Relaxed structures from a DFT study of butanal adsorbed on α-cristobalite SiO2(101) with 2.4 OSiMe3 and 2.4 OH per nm²

They can include metastable forms and reference structures, such as a clean host or a free molecule. Learned potentials proposed many of the starting structures, and made any amorphous part.

A slab (C16H56O65Si36), relaxed in r2SCAN+rVV10 with the first 40 atoms held:
173
Lattice="12.8567 0 0 -2.0524 12.6918 0 0 0 33" pbc="T T F"
H 7.08 2.814 5
H 3.353 5.987 5
H -0.375 9.16 5
H 8.755 12.333 5
H 1.73 0.184 5.474
H 10.859 3.357 5.474
H 7.132 6.53 5.474
H 3.405 9.703 5.474
O 5.86 1.102 6.332
O 2.133 4.275 6.332
O 11.262 7.448 6.332
O 7.535 10.621 6.332
Si 6.589 2.542 6.355
Si 2.862 5.715 6.355
Si -0.866 8.888 6.355
Si 8.264 12.061 6.355
Si 2.254 0.294 6.843
O 9.267 0.518 6.773
Si 11.383 3.467 6.843
O 5.539 3.691 6.773
Si 7.656 6.64 6.843
O 1.812 6.864 6.773
Si 3.929 9.813 6.843
O 10.941 10.037 6.773
O 0 2.816 6.898
O 9.129 5.989 6.898
O 5.402 9.162 6.898
O 1.675 12.335 6.898
Si 5.232 0.017 7.345
O 2.383 1.84 7.29
Si 1.505 3.19 7.345
O 11.512 5.013 7.29
Si 10.634 6.363 7.345
O 7.785 8.186 7.29
Si 6.907 9.536 7.345
O 4.058 11.358 7.29
O 7.806 2.577 7.414
O 4.078 5.75 7.414
O 0.351 8.923 7.414
O 9.48 12.096 7.414
Si 9.104 1.724 7.832
Si 5.376 4.892 7.843
Si 1.649 8.065 7.844
O 10.412 2.671 7.866
O 6.682 5.843 7.865
O 2.955 9.017 7.866
Si 10.776 11.235 7.852
O -0.773 12.187 7.866
O 5.266 0.654 8.829
O 1.554 3.802 8.845
O 10.689 6.992 8.838
O 6.915 10.142 8.852
O 8.881 1.129 9.308
O 5.171 4.283 9.322
O 1.446 7.465 9.326
O 10.566 10.645 9.342
O 9.607 5.056 10.191
O 2.141 11.396 10.2
Si 4.846 0.181 10.311
O 0.522 1.862 10.26
Si 1.149 3.35 10.342
Si 10.257 6.532 10.326
O 5.884 8.208 10.278
Si 6.503 9.698 10.356
O 11.11 0.588 10.623
Si 9.612 1.166 10.741
O 7.377 3.745 10.701
O 3.627 6.916 10.735
O -0.113 10.105 10.735
Si 5.868 4.315 10.778
Si 2.13 7.507 10.789
Si -1.624 10.665 10.816
O 3.732 1.178 10.924
O 0.038 4.356 10.943
O 9.154 7.548 10.924
O 5.413 10.719 10.979
Si 8.869 4.061 11.234
Si 1.388 10.415 11.249
O 6.131 0.237 11.277
Si 12.565 0.884 11.264
O 9.693 2.674 11.333
O 2.424 3.402 11.332
O 11.523 6.542 11.326
Si 5.109 7.223 11.31
O 7.795 9.754 11.323
O 5.931 5.821 11.362
O 2.186 9.021 11.358
O -1.557 12.173 11.41
O 8.751 0.236 11.724
O 5.015 3.364 11.761
O 1.259 6.584 11.778
O 10.368 9.731 11.809
Si 5.328 12.079 11.847
Si 3.657 2.497 11.859
Si -0.076 5.682 11.868
Si 9.01 8.851 11.879
O 8.885 4.702 12.726
O 1.41 11.076 12.736
O 12.465 1.523 12.751
H 12.099 2.41 12.832
O 5.115 7.891 12.767
H 1.058 11.967 12.835
H 8.336 5.477 12.879
H 7.681 2.255 13.307
H 4.304 8.034 13.309
O 3.434 2.02 13.383
O -0.265 5.231 13.4
O 8.736 8.38 13.386
O 5.129 11.836 13.428
H 3.035 5.118 13.807
H -0.013 8.193 13.833
H 6.07 1.951 13.95
H 11.086 8 13.853
H 6.602 6.229 13.988
C 7.134 1.906 14.185
H 4.691 4.613 14.171
H 6.1 9.681 14.153
H 3.386 10.304 14.332
H 7.931 11.997 14.282
H 9.981 1.057 14.376
C -0.86 7.824 14.423
O 3.048 8.32 14.396
C 3.662 4.601 14.54
Si 7.679 0.184 14.641
H 0.688 3.207 14.586
C 9.544 0.154 14.809
Si 3.132 2.836 14.81
Si -0.552 6.033 14.834
Si 7.943 8.143 14.822
C 2.867 9.453 14.807
H 10.049 5.027 14.946
C 7.223 6.424 14.865
H 1.06 1.543 15.017
H 7.342 2.618 14.989
H 7.973 5.639 14.967
H 0.283 10.62 15.014
C 6.604 9.403 15.075
C 1.332 2.584 15.207
H -0.912 8.43 15.33
H 1.554 11.771 15.339
H 3.635 5.182 15.463
H 1.758 6.557 15.543
H 7.012 10.302 15.537
C 10.91 5.08 15.613
H 6.56 6.346 15.733
H 11.254 4.053 15.779
H 5.853 8.989 15.754
C 1.018 10.916 15.764
H 9.859 0.1 15.854
C 0.916 6.014 15.975
C 2.001 9.763 15.982
H 5.194 2.154 16.056
H 3.696 12.313 16.077
C 4.117 2.089 16.203
H 9.924 7.588 16.245
C 9.157 8.359 16.22
H 9.651 9.332 16.16
C 4.781 12.302 16.2
H 1.119 2.803 16.256
H 1.245 5.014 16.252
H 1.491 8.853 16.303
H 3.854 1.044 16.372
H 5.088 11.293 16.476
H 10.594 5.478 16.579
H 2.698 10.053 16.784
H 0.622 6.529 16.896
H -0.386 12.129 16.888
H 7.073 0.277 17.033
H 3.873 2.633 17.12
C 0.323 11.316 17.057
H 8.612 8.322 17.168
H -0.23 10.475 17.482
H 1.045 11.651 17.808

A slab (C16H56O65Si36), relaxed in r2SCAN+rVV10 with the first 40 atoms held:
173
Lattice="12.8567 0 0 -2.0524 12.6918 0 0 0 33" pbc="T T F"
H 7.08 2.814 5
H 3.353 5.987 5
H -0.375 9.16 5
H 8.755 12.333 5
H 1.73 0.184 5.474
H 10.859 3.357 5.474
H 7.132 6.53 5.474
H 3.405 9.703 5.474
O 5.86 1.102 6.332
O 2.133 4.275 6.332
O 11.262 7.448 6.332
O 7.535 10.621 6.332
Si 6.589 2.542 6.355
Si 2.862 5.715 6.355
Si -0.866 8.888 6.355
Si 8.264 12.061 6.355
Si 2.254 0.294 6.843
O 9.267 0.518 6.773
Si 11.383 3.467 6.843
O 5.539 3.691 6.773
Si 7.656 6.64 6.843
O 1.812 6.864 6.773
Si 3.929 9.813 6.843
O 10.941 10.037 6.773
O 0 2.816 6.898
O 9.129 5.989 6.898
O 5.402 9.162 6.898
O 1.675 12.335 6.898
Si 5.232 0.017 7.345
O 2.383 1.84 7.29
Si 1.505 3.19 7.345
O 11.512 5.013 7.29
Si 10.634 6.363 7.345
O 7.785 8.186 7.29
Si 6.907 9.536 7.345
O 4.058 11.358 7.29
O 7.806 2.577 7.414
O 4.078 5.75 7.414
O 0.351 8.923 7.414
O 9.48 12.096 7.414
Si 9.104 1.724 7.831
Si 5.375 4.89 7.845
Si 1.651 8.066 7.845
O 10.412 2.671 7.866
O 6.682 5.842 7.866
O 2.955 9.018 7.865
Si 10.775 11.236 7.851
O -0.773 12.186 7.866
O 5.278 0.64 8.834
O 1.555 3.807 8.842
O 10.686 6.986 8.838
O 6.913 10.149 8.852
O 8.871 1.136 9.307
O 5.165 4.278 9.322
O 1.461 7.481 9.336
O 10.554 10.647 9.338
O 0.47 1.885 10.239
O 9.55 5.077 10.202
O 2.099 11.412 10.216
Si 4.82 0.192 10.311
Si 1.112 3.366 10.33
Si 10.222 6.546 10.321
O 5.849 8.231 10.253
Si 6.48 9.716 10.354
O 11.077 0.584 10.647
Si 9.585 1.181 10.747
O 7.342 3.729 10.743
O -0.144 10.106 10.749
Si 5.838 4.317 10.79
O 3.61 6.94 10.807
Si 2.112 7.531 10.813
Si -1.649 10.681 10.817
O 3.707 1.222 10.865
O 0.002 4.391 10.899
O 9.126 7.585 10.885
O 5.39 10.745 10.971
O 6.075 0.235 11.318
Si 12.54 0.899 11.257
O 9.68 2.692 11.329
O 2.366 3.413 11.346
Si 8.838 4.07 11.253
O 11.477 6.556 11.336
Si 5.119 7.244 11.312
O 7.754 9.761 11.346
Si 1.346 10.44 11.273
O 5.918 5.83 11.35
O 2.148 9.043 11.397
O -1.569 12.196 11.391
O 8.7 0.273 11.725
Si 3.609 2.506 11.845
O 4.955 3.399 11.78
O 1.218 6.608 11.783
O 10.332 9.764 11.811
Si -0.112 5.695 11.852
Si 8.987 8.863 11.873
Si 5.295 12.091 11.863
O 12.462 1.543 12.742
O 8.867 4.702 12.749
O 5.214 7.967 12.737
H 12.092 2.427 12.836
O 1.352 11.111 12.757
H 1.041 12.019 12.842
H 8.338 5.49 12.91
O 3.375 1.963 13.342
H 7.539 2.31 13.347
O -0.297 5.215 13.376
O 8.756 8.345 13.371
O 5.131 11.843 13.45
H 4.621 7.823 13.513
H 3.338 9.696 13.616
H -0.02 8.176 13.742
H 11.086 8.01 13.874
H 5.967 1.865 14.002
H 6.608 6.258 14.011
H 3.325 4.978 14.093
H 7.988 12.168 14.116
H 9.936 1.224 14.236
C 7.035 1.899 14.224
H 6.151 9.717 14.194
C -0.83 7.826 14.391
H 0.715 3.249 14.548
Si 7.712 0.211 14.638
H 4.884 4.282 14.55
C 3.141 9.206 14.582
C 9.583 0.291 14.681
Si 3.098 2.625 14.848
C 3.827 4.338 14.825
Si -0.53 6.035 14.811
O 3.635 8.114 14.821
Si 7.989 8.16 14.828
C 7.199 6.472 14.904
H 0.895 1.554 14.984
H 7.195 2.606 15.044
H 10.042 5.114 15.02
H 7.919 5.666 15.059
C 6.737 9.498 15.084
H 1.239 9.812 15.12
C 1.272 2.559 15.182
H -0.818 8.444 15.292
H 1.829 6.506 15.446
H 7.237 10.412 15.407
H 2.452 11.004 15.4
C 2.255 9.935 15.525
C 10.94 5.113 15.639
H 9.964 0.246 15.705
H 6.502 6.446 15.747
H 11.251 4.069 15.756
H 3.757 4.836 15.794
C 0.975 6 15.9
H 6.047 9.196 15.877
H 3.659 0.505 15.975
C 3.933 1.553 16.12
H 5.019 1.632 16.094
H 9.747 9.305 16.132
H 1.058 2.799 16.227
H 1.283 4.996 16.184
H 9.983 7.556 16.221
C 9.233 8.343 16.203
H 3.913 12.275 16.306
C 5.001 12.313 16.278
H 5.385 11.326 16.537
H 10.692 5.495 16.631
H 0.724 6.538 16.82
H 2.165 8.411 17.027
C 2.335 9.487 16.974
H 7.373 0.317 17.06
H 3.6 1.842 17.121
H 8.702 8.323 17.16
H 3.353 9.653 17.34
H 0.313 10.064 17.505
C 1.337 10.232 17.849
H 1.519 11.309 17.826
H 1.398 9.906 18.889

A slab (C16H56O65Si36), relaxed in r2SCAN+rVV10 with the first 40 atoms held:
173
Lattice="12.8567 0 0 -2.0524 12.6918 0 0 0 33" pbc="T T F"
H 7.08 2.814 5
H 3.353 5.987 5
H -0.375 9.16 5
H 8.755 12.333 5
H 1.73 0.184 5.474
H 10.859 3.357 5.474
H 7.132 6.53 5.474
H 3.405 9.703 5.474
O 5.86 1.102 6.332
O 2.133 4.275 6.332
O 11.262 7.448 6.332
O 7.535 10.621 6.332
Si 6.589 2.542 6.355
Si 2.862 5.715 6.355
Si -0.866 8.888 6.355
Si 8.264 12.061 6.355
Si 2.254 0.294 6.843
O 9.267 0.518 6.773
Si 11.383 3.467 6.843
O 5.539 3.691 6.773
Si 7.656 6.64 6.843
O 1.812 6.864 6.773
Si 3.929 9.813 6.843
O 10.941 10.037 6.773
O 0 2.816 6.898
O 9.129 5.989 6.898
O 5.402 9.162 6.898
O 1.675 12.335 6.898
Si 5.232 0.017 7.345
O 2.383 1.84 7.29
Si 1.505 3.19 7.345
O 11.512 5.013 7.29
Si 10.634 6.363 7.345
O 7.785 8.186 7.29
Si 6.907 9.536 7.345
O 4.058 11.358 7.29
O 7.806 2.577 7.414
O 4.078 5.75 7.414
O 0.351 8.923 7.414
O 9.48 12.096 7.414
Si 9.103 1.725 7.83
Si 5.375 4.89 7.845
Si 1.649 8.066 7.846
O 10.412 2.67 7.866
O 6.681 5.842 7.866
O 2.956 9.016 7.865
Si 10.775 11.235 7.852
O -0.773 12.186 7.866
O 5.287 0.637 8.834
O 1.561 3.806 8.842
O 10.696 6.987 8.838
O 6.908 10.136 8.859
O 8.866 1.134 9.304
O 5.159 4.276 9.321
O 1.443 7.486 9.337
O 10.554 10.649 9.341
O 0.481 1.869 10.222
O 9.544 5.073 10.169
O 2.119 11.394 10.209
Si 4.828 0.179 10.308
Si 1.117 3.352 10.325
Si 10.224 6.536 10.315
O 5.841 8.229 10.288
Si 6.481 9.711 10.366
O 11.077 0.587 10.633
Si 9.586 1.185 10.74
O 7.338 3.731 10.733
O -0.14 10.116 10.747
Si 5.832 4.311 10.788
O 3.591 6.928 10.782
Si 2.095 7.523 10.814
Si -1.65 10.68 10.82
O 3.705 1.203 10.855
O 0.002 4.371 10.895
O 9.128 7.576 10.879
O 5.4 10.747 10.987
Si 12.539 0.9 11.248
Si 8.837 4.074 11.23
O 6.077 0.233 11.322
O 9.681 2.698 11.317
O 2.368 3.394 11.347
O 11.466 6.526 11.346
Si 5.087 7.231 11.32
Si 1.353 10.436 11.271
O 5.899 5.824 11.355
O 2.137 9.032 11.41
O 7.76 9.751 11.353
O -1.584 12.191 11.404
O 8.705 0.28 11.725
Si 3.613 2.485 11.838
O 4.958 3.379 11.774
O 1.205 6.593 11.781
O 10.339 9.748 11.811
Si -0.117 5.669 11.856
Si 8.993 8.849 11.873
Si 5.301 12.098 11.871
O 12.455 1.571 12.721
O 8.876 4.722 12.718
O 1.36 11.13 12.744
H 12.105 2.465 12.79
O 5.125 7.922 12.765
H 1.081 12.051 12.813
H 8.327 5.496 12.881
O 3.39 1.927 13.331
H 7.751 2.339 13.403
O -0.291 5.167 13.374
O 8.76 8.322 13.369
H 4.44 7.793 13.463
O 5.146 11.862 13.46
H 3.461 9.843 13.766
H 11.159 7.978 13.908
H 0.065 8.092 13.893
H 6.147 1.936 14.005
H 6.59 6.214 13.951
H 8.024 12.03 14.04
H 3.167 4.941 14.095
H 6.136 9.661 14.136
H 10.088 1.083 14.205
C 7.21 1.922 14.254
H 4.778 4.327 14.486
C -0.797 7.746 14.475
Si 7.811 0.198 14.637
C 9.684 0.164 14.636
H 0.678 3.046 14.616
C 3.058 9.253 14.606
O 3.321 8.063 14.693
Si 3.106 2.571 14.843
C 3.731 4.325 14.802
Si -0.571 5.93 14.832
Si 7.961 8.109 14.807
H 9.974 5.054 14.895
C 7.17 6.42 14.854
H 0.982 1.355 14.984
H 7.881 5.609 15.02
C 6.689 9.433 15.045
H 1.278 10.208 15
H 7.374 2.599 15.098
C 1.296 2.376 15.213
H -0.821 8.329 15.398
H 7.165 10.346 15.404
H 10.088 0.069 15.648
C 10.838 5.015 15.558
H 1.753 6.315 15.623
C 2.196 9.993 15.565
H 11.121 3.962 15.658
H 6.459 6.396 15.686
H 2.655 10.978 15.707
H 3.674 4.811 15.778
H 5.971 9.111 15.805
H 3.841 0.496 15.953
H 5.118 1.72 16.039
C 0.875 5.781 15.989
C 4.042 1.562 16.094
H 1.154 4.749 16.19
H 9.928 7.486 16.222
C 9.179 8.275 16.207
H 9.695 9.237 16.162
H 1.089 2.562 16.27
C 5.113 12.335 16.295
H 4.033 12.438 16.38
H 10.55 5.372 16.548
H 5.378 11.301 16.515
H 1.488 8.308 16.674
H 0.584 6.231 16.944
C 1.906 9.293 16.882
H 7.611 0.272 17.072
H 3.715 1.826 17.103
H 8.632 8.236 17.154
H 3.908 8.556 17.269
H 1.134 9.857 17.412
C 3.141 9.153 17.764
H 3.57 10.13 17.997
H 2.896 8.662 18.707

A slab (C16H56O65Si36), relaxed in r2SCAN+rVV10 with the first 40 atoms held:
173
Lattice="12.8567 0 0 -2.0524 12.6918 0 0 0 33" pbc="T T F"
H 7.08 2.814 5
H 3.353 5.987 5
H -0.375 9.16 5
H 8.755 12.333 5
H 1.73 0.184 5.474
H 10.859 3.357 5.474
H 7.132 6.53 5.474
H 3.405 9.703 5.474
O 5.86 1.102 6.332
O 2.133 4.275 6.332
O 11.262 7.448 6.332
O 7.535 10.621 6.332
Si 6.589 2.542 6.355
Si 2.862 5.715 6.355
Si -0.866 8.888 6.355
Si 8.264 12.061 6.355
Si 2.254 0.294 6.843
O 9.267 0.518 6.773
Si 11.383 3.467 6.843
O 5.539 3.691 6.773
Si 7.656 6.64 6.843
O 1.812 6.864 6.773
Si 3.929 9.813 6.843
O 10.941 10.037 6.773
O 0 2.816 6.898
O 9.129 5.989 6.898
O 5.402 9.162 6.898
O 1.675 12.335 6.898
Si 5.232 0.017 7.345
O 2.383 1.84 7.29
Si 1.505 3.19 7.345
O 11.512 5.013 7.29
Si 10.634 6.363 7.345
O 7.785 8.186 7.29
Si 6.907 9.536 7.345
O 4.058 11.358 7.29
O 7.806 2.577 7.414
O 4.078 5.75 7.414
O 0.351 8.923 7.414
O 9.48 12.096 7.414
Si 9.104 1.725 7.83
Si 5.375 4.891 7.844
Si 1.65 8.065 7.845
O 10.412 2.671 7.866
O 6.682 5.842 7.866
O 2.955 9.018 7.866
Si 10.777 11.235 7.853
O -0.773 12.188 7.866
O 5.268 0.639 8.834
O 1.557 3.807 8.842
O 10.685 6.994 8.836
O 6.914 10.153 8.849
O 8.875 1.134 9.306
O 5.168 4.277 9.322
O 1.45 7.47 9.329
O 10.573 10.647 9.345
O 9.555 5.08 10.185
Si 4.826 0.205 10.321
O 0.501 1.879 10.252
Si 1.125 3.367 10.334
Si 10.226 6.548 10.319
O 5.842 8.241 10.256
Si 6.478 9.723 10.349
O 2.103 11.426 10.256
O 11.095 0.595 10.632
Si 9.602 1.186 10.74
O 7.351 3.731 10.732
Si 5.851 4.328 10.784
O 3.611 6.916 10.771
Si 2.115 7.516 10.801
O -0.132 10.109 10.786
Si -1.64 10.68 10.83
O 3.723 1.239 10.886
O 0.006 4.381 10.905
O 9.13 7.582 10.896
O 5.395 10.759 10.962
Si 8.847 4.074 11.238
O 6.1 0.264 11.304
Si 12.552 0.901 11.263
O 9.692 2.698 11.32
O 2.382 3.431 11.346
O 5.942 5.846 11.33
O 11.482 6.548 11.332
Si 5.106 7.241 11.301
O 7.754 9.767 11.336
Si 1.369 10.424 11.297
O 2.176 9.031 11.368
O -1.569 12.193 11.409
O 8.728 0.275 11.728
O 4.971 3.421 11.787
O 1.221 6.601 11.777
O 10.329 9.761 11.816
Si 5.311 12.108 11.849
Si 3.625 2.53 11.855
Si -0.108 5.689 11.853
Si 8.981 8.866 11.873
O 12.456 1.548 12.747
O 8.878 4.713 12.731
H 12.109 2.442 12.829
O 5.147 7.912 12.756
O 1.401 11.048 12.803
H 8.332 5.49 12.889
H 1.074 11.946 12.921
H 4.344 7.979 13.331
O 3.393 2.006 13.361
H 7.626 2.313 13.353
O -0.293 5.208 13.378
O 8.715 8.362 13.372
O 5.136 11.855 13.433
H -0.121 8.177 13.747
H 10.991 7.92 13.809
H 6.025 1.925 13.973
H 3.237 5.051 14.026
H 6.573 6.226 13.993
H 6.118 9.696 14.147
C 7.088 1.918 14.217
H 3.666 10.173 14.216
H 9.976 1.116 14.279
O 3.08 8.25 14.335
H 7.957 12.054 14.253
C -0.94 7.793 14.365
H 4.828 4.419 14.468
Si 7.698 0.208 14.64
H 0.709 3.266 14.56
C 2.981 9.425 14.651
C 9.566 0.223 14.756
Si 3.107 2.709 14.846
C 3.775 4.445 14.762
Si -0.575 6.022 14.808
Si 7.934 8.135 14.815
C 7.193 6.425 14.87
H 0.933 1.58 15.009
H 7.258 2.616 15.042
H 10.035 5.008 14.978
H 7.936 5.635 14.983
C 6.628 9.426 15.068
C 1.287 2.596 15.196
H -1.001 8.421 15.256
H 1.752 6.568 15.437
H 1.035 9.407 15.459
H 7.069 10.325 15.501
C 10.914 5.058 15.621
H 1.868 10.964 15.609
H 3.706 4.961 15.722
H 6.528 6.363 15.737
C 1.995 9.881 15.672
H 9.905 0.215 15.796
H 11.264 4.032 15.773
H 5.878 9.051 15.771
C 0.917 6.055 15.917
H 3.699 0.665 16.102
H 5.073 1.778 16.075
H 3.798 12.185 16.13
C 3.989 1.718 16.152
H 1.073 2.841 16.239
H 1.245 5.069 16.241
H 9.905 7.549 16.245
C 9.15 8.332 16.214
H 9.658 9.298 16.157
C 4.879 12.295 16.227
H 5.296 11.335 16.532
H 10.624 5.453 16.596
H 0.647 6.626 16.812
H 7.116 0.32 17.032
H 3.702 2.087 17.141
H 2.586 8.389 17.101
C 2.46 9.474 17.08
H 8.599 8.305 17.159
H 3.441 9.913 17.284
H 0.482 9.474 17.962
C 1.464 9.917 18.141
H 1.344 11.003 18.136
H 1.791 9.621 19.138

A slab (C16H56O65Si36), relaxed in r2SCAN+rVV10 with the first 40 atoms held:
173
Lattice="12.8567 0 0 -2.0524 12.6918 0 0 0 33" pbc="T T F"
H 7.08 2.814 5
H 3.353 5.987 5
H -0.375 9.16 5
H 8.755 12.333 5
H 1.73 0.184 5.474
H 10.859 3.357 5.474
H 7.132 6.53 5.474
H 3.405 9.703 5.474
O 5.86 1.102 6.332
O 2.133 4.275 6.332
O 11.262 7.448 6.332
O 7.535 10.621 6.332
Si 6.589 2.542 6.355
Si 2.862 5.715 6.355
Si -0.866 8.888 6.355
Si 8.264 12.061 6.355
Si 2.254 0.294 6.843
O 9.267 0.518 6.773
Si 11.383 3.467 6.843
O 5.539 3.691 6.773
Si 7.656 6.64 6.843
O 1.812 6.864 6.773
Si 3.929 9.813 6.843
O 10.941 10.037 6.773
O 0 2.816 6.898
O 9.129 5.989 6.898
O 5.402 9.162 6.898
O 1.675 12.335 6.898
Si 5.232 0.017 7.345
O 2.383 1.84 7.29
Si 1.505 3.19 7.345
O 11.512 5.013 7.29
Si 10.634 6.363 7.345
O 7.785 8.186 7.29
Si 6.907 9.536 7.345
O 4.058 11.358 7.29
O 7.806 2.577 7.414
O 4.078 5.75 7.414
O 0.351 8.923 7.414
O 9.48 12.096 7.414
Si 9.105 1.723 7.833
Si 5.376 4.891 7.848
Si 1.648 8.068 7.839
O 10.411 2.671 7.866
O 6.681 5.845 7.866
O 2.957 9.015 7.866
Si 10.777 11.234 7.856
O -0.773 12.188 7.865
O 5.286 0.62 8.843
O 1.534 3.817 8.842
O 10.677 7.003 8.827
O 6.923 10.149 8.851
O 8.884 1.124 9.306
O 5.184 4.294 9.335
O 1.42 7.486 9.323
O 10.583 10.644 9.349
O 0.5 1.867 10.224
O 9.584 5.064 10.184
O 5.854 8.222 10.249
O 2.111 11.394 10.247
Si 4.837 0.172 10.326
Si 1.118 3.358 10.335
Si 10.237 6.54 10.308
Si 6.495 9.703 10.345
O 11.098 0.585 10.655
Si 9.599 1.166 10.748
O 3.614 6.924 10.672
O 7.361 3.763 10.762
Si 5.85 4.324 10.808
Si 2.117 7.513 10.775
O -0.126 10.092 10.805
Si -1.634 10.668 10.838
O 3.733 1.211 10.875
O 9.132 7.557 10.896
O 0.003 4.352 10.958
O 5.394 10.707 10.98
O 6.1 0.211 11.33
Si 12.566 0.897 11.256
O 9.686 2.678 11.322
O 2.394 3.412 11.32
Si 8.873 4.07 11.251
O 11.515 6.568 11.287
Si 5.084 7.225 11.267
O 7.759 9.735 11.344
Si 1.377 10.413 11.313
O 5.898 5.836 11.392
O 2.187 9.014 11.386
O -1.562 12.184 11.412
O 8.725 0.24 11.718
Si 3.624 2.502 11.843
O 4.975 3.389 11.786
O 1.258 6.57 11.752
O 10.328 9.743 11.816
Si -0.101 5.702 11.85
Si 8.989 8.835 11.882
Si 5.322 12.064 11.866
O 12.52 1.578 12.728
O 8.953 4.7 12.741
H 12.06 2.418 12.829
O 5.026 7.846 12.766
O 1.421 11.054 12.804
H 8.495 5.528 12.912
H 4.646 8.723 12.876
H 1.101 11.954 12.925
O 3.372 1.971 13.338
O -0.32 5.342 13.401
O 8.707 8.302 13.367
O 5.179 11.743 13.44
H 7.507 2.211 13.517
H -0.072 8.435 13.514
H 8.231 11.159 13.596
H 9.394 12.482 13.744
H 5.856 1.724 13.912
H 11.092 8.099 13.878
H 6.748 5.994 14.171
C 6.878 1.757 14.288
H 3.818 4.901 14.282
C -0.753 8.043 14.275
C 8.908 11.67 14.283
H 0.909 3.55 14.393
H 6.432 9.933 14.453
H 2.187 6.777 14.574
H 9.675 10.963 14.602
Si 7.533 0.082 14.719
H 5.204 3.937 14.782
Si -0.234 6.321 14.754
Si 8.009 8.024 14.848
O 9.124 0.357 14.941
Si 3.146 2.585 14.87
C 4.155 4.146 14.997
H 8.251 5.511 14.995
C 7.451 6.251 14.97
H 0.792 1.92 15.053
C 1.332 2.867 15.131
H 5.6 8.504 15.059
H -0.69 8.718 15.133
C 6.514 9.093 15.142
H 6.913 2.417 15.158
C 1.516 6.445 15.371
C 8.131 12.241 15.453
H 10.499 5.419 15.654
H 11.371 1.294 15.768
H 1.9 5.508 15.769
H 3.255 0.326 15.862
H 6.894 6.153 15.908
H 4.096 4.59 15.994
C 11.529 5.49 16.009
H 3.679 11.673 15.993
H 4.792 1.167 16.084
C 3.711 1.295 16.083
H 1.151 3.282 16.125
H 10.128 7.731 16.133
H 7.71 11.425 16.058
H 11.884 4.471 16.181
H 1.564 7.192 16.17
C 9.254 8.376 16.187
H 9.599 9.412 16.164
H 6.563 9.49 16.157
C 4.7 11.992 16.209
H 10.881 12.131 16.224
C 11.027 0.437 16.359
H 5.255 11.111 16.534
H 6.722 0.003 17.044
H 11.526 6.011 16.97
C 10.162 12.418 16.998
H 10.374 0.838 17.142
H 3.406 1.574 17.096
H 8.778 8.21 17.158
H 9.822 11.485 17.463
H 0.404 1.524 17.605
C 0.052 0.588 18.044
H 0.915 0.078 18.477
H 12.225 0.843 18.857
